Relaxed structures: amorphous SiO2/HfO2 with an oxide layer of 50% Ho and 50% Mo

Each slab has the added oxide between SiO2 below and HfO2 above. Learned potentials melted, quenched and relaxed it. DFT then relaxed only its middle, for up to 12 steps.

A slab (Hf24Ho4Mo4O114Si24), relaxed in r2SCAN:
170
Lattice="10.5 0 0 0 10.5 0 0 0 30" pbc="T T F"
O 3.506 0.895 5.161
O 6.03 0.002 5.288
O 0.724 1.404 5.311
O 8.492 1.073 5.389
O 3.828 8.836 5.6
Si 4.524 10.298 5.824
Si 2.151 1.126 6.044
Si 7.138 0.727 6.234
Si 9.848 1.529 6.168
O 7.426 4.479 6.217
O 1.508 7.546 6.161
O 4.62 3.964 6.273
O 1.972 4.996 6.37
O 9.909 5.659 6.451
O 9.697 3.078 6.575
Si 2.565 8.672 6.644
O 6.497 2.115 6.804
Si 0.924 6.165 6.835
O 1.912 10.171 6.766
O 2.488 2.455 6.94
Si 6.124 3.7 6.876
Si 3.104 3.962 6.94
Si 8.919 4.444 6.923
O 7.571 10.186 7.417
O 4.598 0.019 7.462
O 9.974 0.565 7.481
O 3.237 8.404 8.118
Si 8.942 10.105 8.3
O 6.092 4.233 8.419
O 3.309 4.565 8.405
O 0.801 6.593 8.404
O 8.658 4.427 8.541
O 9.435 8.549 8.534
Si 4.135 9.627 8.747
O 5.593 9.139 9.242
Si 4.68 4.367 9.338
Si 10.205 7.358 9.366
O 8.929 0.355 9.748
Si 8.485 3.415 9.75
O 3.305 10.295 9.929
O 4.714 2.833 9.951
O 8.879 6.586 9.977
O 9.829 2.76 10.195
O 1.026 0.863 10.346
O 4.768 5.653 10.302
O 7.229 2.86 10.489
Si 9.983 1.157 10.736
O 0.551 7.674 10.716
Si 6.08 9.345 10.767
O 6.006 0.496 11.003
Si 5.786 2.123 10.979
O 7.581 8.749 10.989
Si 2.352 0.343 11.124
Si 8.092 7.219 11.289
O 5.112 8.263 11.519
O 6.834 6.292 11.644
Si 5.21 6.595 11.607
O 3.26 1.387 11.911
O 0.671 5.4 12.212
Si 0.291 6.978 12.199
O 1.865 9.824 12.249
O 9.647 1.037 12.259
O 2.841 3.859 12.253
O 5.368 2.715 12.412
O 9.191 7.181 12.474
Si 3.762 2.628 12.826
O 4.397 6.215 12.882
Si 1.594 4.431 13.146
O 1.151 7.683 13.329
Si 1.594 9.192 13.709
O 0.803 3.16 13.814
O 8.276 3.253 13.824
Ho 9.874 1.58 14.3
O 3.649 2.468 14.398
O 2.223 5.144 14.467
O 0.348 9.946 14.499
O 7.499 0.818 14.648
O 2.945 9.1 14.594
O 6.266 5.247 14.74
Ho 4.122 6.098 14.96
Mo 7.661 4.259 15.107
O 9.087 5.151 15.625
Ho 2.213 3.284 15.746
O 0.062 7.275 15.929
O 8.061 8.973 15.957
O 5.401 10.116 16.045
Mo 7.162 0.004 16.125
O 0.592 1.994 16.401
Hf 10.199 9.076 16.398
O 7.196 3.129 16.452
O 5.451 7.642 16.52
Hf 3.524 9.103 16.52
O 3.974 4.589 16.614
O 3.05 7.166 16.692
O 8.929 0.697 16.875
O 1.613 9.777 16.866
O 3.177 1.787 17.247
Hf 9.802 6.095 17.387
O 7.597 6.35 17.476
Ho 5.024 2.799 17.668
O 6.619 1.038 17.847
Hf 1.468 1.03 17.93
O 1.152 4.99 17.912
Mo 6.287 7.377 18.05
Hf 8.479 2.28 18.125
O 9.243 4.163 18.107
O 9.738 8.044 18.114
Hf 3.026 5.727 18.167
O 3.729 9.54 18.52
O 6.812 8.977 18.601
O 6.86 3.622 18.985
O 3.68 3.931 19.039
O 4.732 6.863 18.971
O 0.283 10.082 18.988
O 10.355 2.205 19.141
O 2.126 7.133 19.434
Hf 0.088 4.292 19.742
O 10.046 6.188 19.662
Hf 6.387 0.198 19.848
O 8.211 1.161 19.942
O 2.061 1.338 19.945
O 5.035 1.612 19.863
O 7.016 6.29 19.904
Hf 0.159 8.105 19.921
Hf 3.491 8.522 20.123
Mo 6.996 4.661 20.442
Hf 10.153 0.605 20.503
Hf 3.369 2.636 20.507
O 1.722 3.887 20.875
O 8.74 4.049 20.858
O 1.745 9.151 20.919
O 5.278 9.293 20.856
O 9.216 9.279 20.861
O 5.339 4.168 20.962
O 0.051 0.165 22.533
O 3.547 0.163 22.537
O 7.05 0.164 22.539
O 0.053 5.414 22.529
O 3.538 5.415 22.529
O 7.042 5.414 22.525
O 0.052 2.888 22.732
O 3.55 2.887 22.73
O 7.054 2.889 22.727
O 0.046 8.139 22.725
O 3.545 8.139 22.73
O 7.047 8.138 22.722
Hf 1.8 4.005 23.018
Hf 5.3 4.004 23.011
Hf 8.803 4.003 23.014
Hf 1.796 9.256 23.018
Hf 5.297 9.256 23.021
Hf 8.798 9.256 23.017
Hf 0.052 1.417 24.121
Hf 3.551 1.418 24.121
Hf 7.052 1.421 24.121
Hf 0.046 6.67 24.114
Hf 3.543 6.666 24.115
Hf 7.045 6.668 24.11
O 1.798 0.125 24.493
O 5.3 0.126 24.494
O 8.805 0.125 24.491
O 1.802 2.567 24.548
O 5.303 2.568 24.54
O 8.801 2.568 24.547
O 1.796 5.376 24.491
O 5.293 5.375 24.48
O 8.796 5.377 24.481
O 1.792 7.818 24.544
O 5.298 7.815 24.543
O 8.793 7.818 24.541

A slab (Hf24Ho4Mo4O114Si24), relaxed in r2SCAN:
170
Lattice="10.5 0 0 0 10.5 0 0 0 30" pbc="T T F"
O 4.682 3.587 5.268
O 5.248 6.187 5.345
O 3.889 1.062 5.352
O 7.399 4.626 5.38
O 4.439 8.883 5.442
O 2.062 2.992 5.705
O 0.279 1.008 5.784
Si 5.783 4.693 5.763
Si 3.622 2.554 5.991
O 9.86 3.636 5.956
O 8.658 9.953 6.041
O 9.553 6.292 6.114
Si 5.192 7.603 6.14
Si 4.602 10.347 6.149
O 6.201 0.14 6.317
Si 0.587 2.57 6.276
Si 8.778 4.847 6.28
O 6.732 8.081 6.417
O 0.325 8.695 6.551
Si 10.162 10.208 6.582
Si 7.301 9.563 6.819
Si 10.303 7.266 7.205
O 5.727 4.439 7.356
O 4.367 7.405 7.51
O 3.867 2.398 7.61
O 4.069 10.345 7.694
O 8.222 4.952 7.827
O 1.017 6.368 7.821
O 0.714 2.523 7.892
O 10.142 0.188 8.136
O 9.318 7.638 8.449
O 7.586 9.566 8.422
Si 6.739 4.906 8.513
Si 4.22 1.172 8.636
Si 10.347 1.604 8.903
O 8.762 2.072 9.045
Si 4.479 6.776 8.984
O 5.826 1.378 9.064
O 5.912 6.06 9.218
O 3.078 6.005 9.377
Si 1.48 6.413 9.381
Si 8.53 8.676 9.394
Si 7.203 2.124 9.648
O 6.85 3.708 9.62
O 3.206 1.417 9.844
O 1.366 7.945 9.91
O 4.721 7.992 10.073
O 0.682 1.319 10.263
O 0.378 5.554 10.283
O 7.459 7.928 10.304
O 9.629 9.323 10.412
Si 2.115 1.63 11.025
Si 6.033 8.196 11.018
O 7.454 1.459 11.101
Si 0.424 8.58 11.073
O 6.019 9.728 11.536
Si 9.978 5.88 11.648
O 1.648 2.97 11.841
O 8.359 5.785 11.809
O 1.379 9.531 11.937
O 10.399 7.382 12.024
Si 6.831 0.462 12.199
O 3 0.925 12.216
O 6.049 7.156 12.246
O 10.474 4.785 12.737
O 5.607 1.355 12.858
Si 7.152 6.137 12.899
O 7.895 0.011 13.295
Mo 0.361 3.083 13.306
O 6.327 4.88 13.4
O 0.631 1.065 13.453
Si 1.291 10.046 13.486
Mo 4.073 1.027 13.789
O 9.289 2.511 13.847
O 7.795 7.002 14.186
O 0.067 9.297 14.187
O 2.728 10.086 14.297
O 3.695 2.601 14.38
Hf 9.316 0.362 14.666
O 1.217 3.482 14.728
Ho 4.821 4.776 14.875
O 2.924 6.406 14.866
O 4.941 0.279 15.176
Mo 7.469 7.68 15.916
O 8.034 1.187 16.079
O 6.14 6.028 16.052
O 8.827 8.973 16.064
O 0.308 0.517 16.228
O 6.032 8.63 16.178
O 5.775 3.523 16.265
Mo 2.292 6.157 16.481
O 1.712 8.39 16.52
O 2.844 4.471 16.581
Ho 3.712 9.372 16.625
Ho 1.539 2.385 16.721
O 0.493 6.027 16.801
Ho 5.79 1.564 16.98
O 3.333 1.067 17.053
O 9.992 2.868 17.133
O 8.088 6.793 17.317
Hf 0.252 9.362 17.316
Si 8.768 1.894 17.39
Hf 6.851 4.797 17.54
O 3.597 6.972 17.506
O 7.52 2.802 17.965
O 8.957 0.573 18.406
O 4.59 9.867 18.581
O 1.609 10.131 18.689
O 1.794 2.505 18.844
O 5.34 4.719 18.816
O 8.638 4.978 18.781
Hf 10.392 5.991 18.807
O 5.066 1.982 18.953
O 1.79 5.328 19.006
O 0.132 7.955 19.074
Hf 3.279 1.086 19.19
Hf 3.972 6.274 19.434
O 5.572 7.358 19.764
O 3 7.774 20.284
Hf 8.621 0.736 20.385
O 9.815 2.345 20.423
Hf 1.783 3.749 20.405
Hf 1.463 9.058 20.4
Hf 5.109 9.119 20.384
Hf 5.339 3.326 20.487
Hf 8.526 3.861 20.496
O 7.166 2.298 20.617
O 3.39 2.476 20.755
O 10.391 5.005 20.769
O 6.815 10.14 20.829
O 3.477 4.947 20.898
O 10.298 10.179 20.947
O 3.247 10.256 20.863
O 6.77 4.809 20.994
O 1.58 3.726 22.573
O 5.078 3.725 22.573
O 8.574 3.727 22.576
O 1.589 8.976 22.57
O 5.09 8.975 22.574
O 8.585 8.978 22.57
O 1.582 1.005 22.763
O 5.083 1.004 22.77
O 8.582 1.008 22.767
O 1.583 6.254 22.767
O 5.085 6.255 22.77
O 8.584 6.255 22.768
Hf 10.332 10.393 23.049
Hf 3.333 5.141 23.054
Hf 6.832 5.14 23.058
Hf 10.332 5.141 23.056
Hf 3.332 10.391 23.053
Hf 6.833 10.391 23.056
Hf 1.58 2.477 24.157
Hf 5.079 2.479 24.159
Hf 8.579 2.477 24.16
Hf 1.586 7.729 24.155
Hf 5.087 7.728 24.16
Hf 8.586 7.728 24.157
O 3.328 3.776 24.531
O 6.823 3.773 24.534
O 10.325 3.773 24.53
O 3.337 9.027 24.531
O 6.838 9.024 24.533
O 10.335 9.024 24.523
O 3.327 1.333 24.579
O 6.831 1.33 24.584
O 10.332 1.33 24.58
O 3.335 6.585 24.579
O 6.837 6.581 24.585
O 10.336 6.582 24.584

A slab (Hf24Ho4Mo4O114Si24), relaxed in r2SCAN:
170
Lattice="10.5 0 0 0 10.5 0 0 0 30" pbc="T T F"
O 6.337 0.711 5.32
O 6.951 3.549 5.25
O 4.456 2.57 5.621
O 8.089 6.135 5.576
O 9.718 8.455 5.633
Si 6.037 2.273 5.762
O 7.079 8.586 5.802
O 1.895 8.942 5.784
O 0.237 0.528 5.927
Si 7.242 4.876 6.223
Si 8.378 7.651 6.168
Si 0.393 9.435 6.226
Si 6.135 9.835 6.242
O 2.039 2.406 6.257
O 3.613 6.975 6.312
O 4.548 9.423 6.292
O 5.799 5.492 6.616
Si 3.227 8.515 6.639
O 9.952 2.892 6.748
Si 0.662 1.818 6.833
Si 3.451 2.865 6.876
O 3.433 4.455 7.159
Si 4.321 5.8 7.182
O 6.229 2.314 7.359
O 8.01 4.345 7.567
O 6.647 10.227 7.739
O 8.595 7.397 7.755
O 0.296 9.447 7.839
Si 8.977 3.139 8.031
O 2.76 8.645 8.213
O 3.767 2.085 8.294
Si 6.831 1.205 8.36
O 0.946 1.65 8.444
O 8.358 1.677 8.462
O 4.397 6.359 8.679
Si 1.286 8.733 8.901
O 0.512 7.299 9.078
Si 9.372 7.378 9.143
O 9.822 3.476 9.373
O 5.921 1.242 9.682
Si 4.407 1.828 9.757
Si 0.637 2.584 9.755
O 8.918 8.73 9.921
O 8.944 6.116 10.058
O 1.71 3.728 10.168
Si 4.48 6.439 10.307
O 1.257 9.524 10.282
O 4.524 3.225 10.543
O 3.526 0.817 10.652
O 4.909 7.916 10.83
O 5.668 5.468 10.874
O 3.037 5.933 10.896
O 0.482 1.524 10.955
Si 1.906 4.847 11.349
Si 0.719 0.006 11.456
Si 5.532 4.002 11.529
Si 8.662 8.949 11.502
O 6.987 3.249 11.593
Si 9.449 6.05 11.597
O 0.503 5.628 11.669
O 7.112 9.343 11.722
O 9.767 10.023 12.025
Si 5.659 8.622 12.13
Si 3.478 0.432 12.245
O 9.05 7.528 12.255
O 8.463 5.163 12.502
O 1.935 10.44 12.542
O 4.614 9.82 12.577
O 2.335 4.057 12.687
O 4.918 4.045 13.032
O 3.687 1.756 13.139
O 9.75 3.002 13.128
Mo 8.093 3.253 13.135
O 6.057 7.562 13.252
Si 3.507 3.339 13.555
O 7.648 1.489 13.695
Ho 7.582 6.398 14.169
O 7.525 4.108 14.56
O 9.642 6.769 14.848
O 10.027 0.126 14.981
O 3.273 3.486 15.128
Mo 8.433 0.746 15.213
O 7.455 9.919 15.744
O 5.051 5.571 15.806
O 1.583 5.791 15.814
O 5.729 8.2 16.088
O 5.508 1.478 16.24
Mo 0.191 6.811 16.249
O 0.789 8.444 16.157
O 1.115 2.073 16.283
Ho 1.507 -0.001 16.413
O 7.546 6.181 16.393
O 8.503 1.942 16.502
Ho 4.929 3.471 16.653
O 3.497 9.549 16.66
Hf 1.447 3.877 16.777
Mo 5.815 6.683 16.93
Hf 5.399 10.195 16.868
O 10.06 4.944 17.046
O 3.206 3.998 17.768
O 9.544 7.291 17.832
O 6.417 4.524 18.082
Hf 8.446 5.396 18.245
O 4.59 7.044 18.292
O 7.054 10.157 18.412
O 9.734 10.298 18.413
O 1.837 7.275 18.486
O 1.845 10.341 18.535
O 7.079 7.101 18.648
Ho 8.434 1.478 18.682
O 4.572 10.443 18.703
O 1.036 3.478 18.757
Hf 3.179 8.797 18.799
Hf 8.543 8.688 18.933
O 8.521 3.575 19.238
O 4.734 2.562 19.413
Hf 3.036 3.588 19.745
O 9.801 5.613 19.881
Hf 6.267 3.643 20.03
Hf 0.785 6.98 20.104
Hf 0.618 10.491 20.075
Hf 5.638 6.778 20.191
Hf 5.888 10.302 20.168
O 9.914 1.652 20.297
Hf 10.4 3.632 20.308
O 4.609 5.037 20.274
O 4.665 8.586 20.343
O 9.997 8.64 20.286
O 7.012 1.647 20.481
O 2.096 1.933 20.637
O 1.833 5.174 20.64
O 2.016 8.809 20.604
O 7.276 8.843 20.61
O 7.174 5.414 20.651
O 0.763 0.032 22.25
O 6.012 0.033 22.257
O 0.763 3.533 22.252
O 6.012 3.532 22.258
O 0.764 7.031 22.252
O 6.013 7.031 22.257
O 3.292 7.027 22.449
O 3.29 0.027 22.452
O 8.538 0.027 22.453
O 3.29 3.527 22.451
O 8.539 3.528 22.452
O 8.541 7.027 22.453
Hf 2.178 1.777 22.735
Hf 7.427 1.778 22.741
Hf 2.178 5.277 22.735
Hf 7.427 5.277 22.741
Hf 2.179 8.777 22.736
Hf 7.428 8.776 22.741
Hf 4.763 0.026 23.842
Hf 10.015 0.027 23.836
Hf 4.762 3.527 23.841
Hf 10.014 3.527 23.837
Hf 4.763 7.026 23.84
Hf 10.015 7.025 23.839
O 0.81 1.778 24.207
O 6.059 1.779 24.215
O 0.811 5.28 24.209
O 6.058 5.28 24.215
O 0.81 8.781 24.209
O 6.059 8.779 24.213
O 3.618 1.778 24.263
O 8.87 1.778 24.263
O 3.617 5.277 24.262
O 8.87 5.276 24.266
O 3.618 8.777 24.264
O 8.87 8.777 24.264

A slab (Hf24Ho4Mo4O114Si24), relaxed in r2SCAN:
170
Lattice="10.5 0 0 0 10.5 0 0 0 30" pbc="T T F"
O 7.549 8.555 5.194
O 10.416 8.448 5.331
O 9.002 6.321 5.376
O 5.518 10.246 5.539
O 6.22 2.295 5.726
Si 8.935 7.883 5.736
O 3.552 1.296 5.836
O 8.865 1.651 5.919
O 2.268 9.375 5.948
O 2.024 6.709 5.988
O 0.997 1.225 6.064
O 0.493 4.634 6.134
Si 5.123 1.172 6.216
O 8.237 4.099 6.186
Si 1.264 8.144 6.235
Si 6.49 9.203 6.273
Si 7.66 2.62 6.438
Si 9.44 5.14 6.404
Si 2.34 0.419 6.47
Si 10.136 1.412 6.889
Si 1.809 5.321 6.855
O 5.609 8.139 7.129
O 3.163 4.462 7.157
O 8.773 8.165 7.344
O 7.305 10.165 7.322
O 9.89 0.076 7.768
O 0.75 8.021 7.784
O 5.156 1.197 7.854
O 10.246 2.674 7.918
O 9.471 5.821 7.881
O 7.465 2.416 8.042
Si 8.641 9.618 8.046
O 2.434 0.303 8.08
O 1.423 5.681 8.408
Si 4.047 4.688 8.549
O 5.323 3.706 8.554
O 4.529 6.225 8.56
Si 0.167 6.698 8.58
Si 5.025 7.752 8.605
Si 6.013 2.256 8.751
O 3.753 8.69 9.021
Si 2.891 10.052 9.435
Si 10.367 2.783 9.53
O 6.256 7.787 9.629
O 8.4 9.383 9.621
O 3.262 3.891 9.783
O 1.298 2.308 10.072
O 10.073 4.298 10.12
O 0.008 7.196 10.105
O 3.45 0.907 10.219
O 9.289 1.829 10.269
O 6.131 2.041 10.33
O 1.685 9.398 10.354
Si 2.85 2.46 10.493
Si 7.139 8.812 10.509
O 6.137 10.04 10.815
Si 1.042 8.064 11.046
Si 6.286 0.965 11.531
O 2.254 7.072 11.502
Si 10.152 4.635 11.699
Si 9.204 1.69 11.885
O 7.635 8.172 11.861
O 3.16 2.658 12.07
O 7.736 1.155 12.243
O 1.156 4.761 12.208
O 9.298 3.336 12.393
O 0.226 8.44 12.392
O 9.206 5.697 12.504
O 10.427 1.036 12.586
O 5.199 1.103 12.675
O 4.167 5.617 12.751
Mo 2.533 5.902 12.981
Si 3.803 1.685 13.222
O 6.721 3.983 13.442
Ho 8.818 7.907 13.466
O 2.799 0.577 13.727
Ho 0.944 10.091 13.689
Mo 8.278 4.408 13.848
O 2.251 7.125 14.235
O 4.252 2.639 14.491
O 2.416 4.516 14.485
O 9.361 9.691 14.559
O 8.157 6.1 14.796
O 8.862 3.323 15.051
O 6.338 9.033 15.526
O 0.021 5.366 15.69
Mo 3.472 3.717 15.754
O 1.228 9.354 15.793
O 6.799 1.203 16.081
Si 9.167 6.104 16.157
O 4.829 4.492 16.393
Ho 1.509 7.097 16.355
O 9.699 7.625 16.356
O 4.213 0.178 16.467
O 0.268 1.104 16.489
Ho 0.405 3.299 16.534
Hf 9.762 9.843 16.468
O 2.534 2.368 16.639
Mo 6.003 10.311 16.62
O 2.251 4.941 17.037
Hf 2.291 0.107 17.12
O 8.39 5.198 17.215
O 2.802 8.497 17.455
O 8.057 9.718 17.53
O 0.608 9.864 18.506
O 0.446 3.624 18.638
O 5.783 9.96 18.599
O 0.881 6.826 18.733
O 6.405 3.64 18.812
O 6.154 6.985 18.841
Hf 7.406 5.325 18.936
O 8.648 7.077 19.025
O 3.069 0.055 19.11
Hf 2.072 4.922 19.053
Hf 7.445 8.688 19.142
Hf 2.222 8.447 19.326
O 3.284 6.506 19.499
O 3.416 3.619 19.627
O 9.036 1.582 19.875
Hf 10.223 0.035 20.288
Hf 5.199 3.39 20.299
O 8.848 4.91 20.299
Hf 10.09 6.811 20.338
Hf 4.716 10.335 20.276
Hf 10.032 3.189 20.378
Hf 4.925 7.023 20.438
O 8.821 9.133 20.454
O 3.666 8.648 20.723
O 5.715 1.543 20.811
O 0.898 5.15 20.822
O 6.143 8.723 20.836
O 0.875 1.668 20.914
O 5.972 5.239 20.858
O 0.821 8.541 20.86
O 4.902 3.401 22.516
O 10.154 3.404 22.506
O 4.903 6.898 22.515
O 10.155 6.897 22.506
O 4.907 10.398 22.514
O 10.158 10.396 22.506
O 2.182 3.393 22.708
O 7.429 3.397 22.711
O 2.182 6.892 22.71
O 7.431 6.896 22.711
O 2.184 10.393 22.705
O 7.432 10.396 22.707
Hf 1.072 1.642 22.99
Hf 6.319 1.645 23
Hf 1.068 5.143 22.993
Hf 6.317 5.147 23.001
Hf 1.071 8.642 22.991
Hf 6.32 8.646 22.999
Hf 3.652 3.392 24.1
Hf 8.907 3.396 24.093
Hf 3.654 6.892 24.1
Hf 8.908 6.894 24.095
Hf 3.654 10.392 24.097
Hf 8.908 10.394 24.091
O 2.507 1.641 24.521
O 4.95 1.646 24.471
O 7.762 1.645 24.521
O 10.202 1.648 24.46
O 2.506 5.14 24.523
O 4.947 5.147 24.474
O 7.76 5.146 24.524
O 10.2 5.148 24.467
O 2.507 8.644 24.521
O 4.949 8.645 24.471
O 7.761 8.647 24.522
O 10.202 8.644 24.462

A slab (Hf24Ho4Mo4O114Si24), relaxed in r2SCAN:
170
Lattice="10.5 0 0 0 10.5 0 0 0 30" pbc="T T F"
O 5.884 4.93 5.189
O 6.747 2.186 5.276
O 7.482 9.965 5.342
O 4.007 6.961 5.474
O 6.456 7.503 5.487
O 4.28 2.982 5.638
O 2.08 8.963 5.682
O 2.395 1.121 5.758
Si 5.82 3.424 5.845
O 1.711 3.65 5.842
O 1.597 6.34 5.811
Si 5.43 6.338 5.917
Si 7.099 0.85 6.142
Si 2.645 7.499 6.163
O 8.898 7.745 6.2
Si 7.484 8.54 6.154
Si 2.865 2.581 6.279
O 9.919 5.189 6.261
Si 1.023 4.974 6.453
Si 1.762 10.338 6.512
O 0.201 0.15 6.842
O 5.765 0.5 7.042
Si 9.241 6.435 7.09
O 8.332 1.097 7.162
O 6.34 3.605 7.386
O 5.428 6.012 7.532
O 7.07 8.876 7.702
O 7.943 5.783 7.782
O 2.886 7.628 7.768
O 3.097 2.569 7.878
Si 9.657 0.679 7.972
O 2.472 10.2 7.956
O 1.308 4.886 8.055
Si 6.574 5.019 8.169
O 10.321 6.966 8.212
Si 6.027 9.979 8.292
Si 3.154 8.936 8.69
O 10.076 2.051 8.767
O 4.735 9.194 8.82
Si 0.41 5.665 9.129
O 9.51 10.291 9.345
O 6.443 0.438 9.532
Si 3.139 2.662 9.493
O 10.001 4.466 9.818
O 6.438 4.898 9.767
Si 0.041 2.92 10.004
O 4.003 3.958 9.988
O 3.941 1.361 10.082
O 1.663 2.858 10.136
O 2.651 8.78 10.205
O 1.34 6.121 10.323
Si 5.464 1.109 10.674
Si 5.427 4.093 10.753
Si 9.831 0.366 10.89
O 6.031 2.619 11.02
O 9.842 2.016 11.166
O 0.895 10.488 11.203
Si 1.826 9.232 11.504
Si 1.399 6.456 11.871
O 0.886 7.983 11.937
O 8.808 10.241 11.923
O 5.554 0.208 11.975
O 5.228 4.906 12.169
O 2.93 6.129 12.286
O 2.775 9.357 12.836
O 0.461 5.699 12.968
Si 3.985 5.27 13.144
Ho 7.214 10.384 13.189
O 3.419 3.829 13.793
O 7.277 8.427 14.179
Si 2.232 9.049 14.332
O 6.628 1.684 14.406
Si 0.718 6.158 14.507
O 1.058 10.245 14.473
O 4.136 5.984 14.599
O 1.63 7.513 14.553
O 8.817 0.116 15.094
O 8.175 3.89 15.237
O 1.446 4.837 15.227
O 9.921 6.464 15.391
O 3.239 9.147 15.54
Mo 3.263 4.163 15.648
Mo 6.815 2.873 15.657
Mo 10.384 0.169 15.801
O 5.202 3.707 15.86
Mo 6.978 8.173 15.904
O 6.22 6.619 16.131
Ho 4.122 7.401 16.381
O 5.653 9.172 16.372
O 0.116 1.79 16.476
O 2.783 2.757 16.532
Ho 9.927 4.144 16.721
O 0.197 9.251 16.827
O 7.369 2.104 17.137
O 3.343 5.356 17.06
O 8.25 8.612 17.128
Hf 10.017 7.271 17.328
O 8.572 5.739 17.401
O 0.721 5.699 17.566
O 3.624 7.545 18.626
Ho 2.476 1.925 18.848
O 9.274 3.575 18.759
O 3.798 0.147 18.885
O 1.076 7.65 18.937
O 1.206 0.203 19.01
O 8.997 0.359 18.964
Hf 2.249 5.802 18.969
O 6.517 7.335 19.017
O 6.524 0.342 19.069
O 1.562 3.88 19.084
O 6.633 3.905 19.084
O 9.029 7.456 19.135
Hf 7.82 5.616 19.238
Hf 7.825 2.054 19.292
Hf 2.545 9.169 19.408
Hf 7.802 9.185 19.36
O 4.048 5.45 20.095
O 4.116 2.299 20.223
Hf 5.13 7.307 20.441
Hf 5.111 0.374 20.451
Hf 10.383 0.396 20.53
Hf 0.02 3.766 20.468
Hf 5.281 3.88 20.57
O 9.299 5.498 20.627
Hf 10.383 7.404 20.634
O 9.239 2.137 20.79
O 3.997 9.023 20.808
O 1.273 2.061 20.939
O 1.328 5.772 20.872
O 9.222 9.169 20.851
O 6.545 2.097 20.984
O 6.478 5.672 21.021
O 1.275 9.089 21.04
O 6.5 9.088 20.953
O 0.126 0.376 22.644
O 5.377 0.373 22.646
O 5.373 3.863 22.648
O 0.124 7.362 22.644
O 5.375 7.364 22.642
O 0.122 3.863 22.654
O 2.65 0.366 22.835
O 7.9 0.37 22.842
O 2.646 3.862 22.848
O 2.646 7.36 22.832
O 7.897 7.368 22.839
O 7.898 3.867 22.851
Hf 1.53 2.113 23.134
Hf 6.782 2.117 23.136
Hf 1.53 5.611 23.133
Hf 6.782 5.616 23.131
Hf 1.534 9.114 23.121
Hf 6.785 9.118 23.129
Hf 4.116 0.363 24.225
Hf 9.37 0.367 24.229
Hf 4.117 3.861 24.231
Hf 9.366 3.866 24.237
Hf 4.115 7.361 24.221
Hf 9.366 7.366 24.226
O 0.158 2.113 24.608
O 5.406 2.115 24.605
O 0.156 5.618 24.605
O 5.406 5.615 24.597
O 0.158 9.118 24.588
O 2.967 9.111 24.646
O 5.406 9.114 24.593
O 2.967 2.109 24.66
O 8.218 2.116 24.665
O 2.968 5.616 24.657
O 8.216 5.621 24.659
O 8.219 9.117 24.657
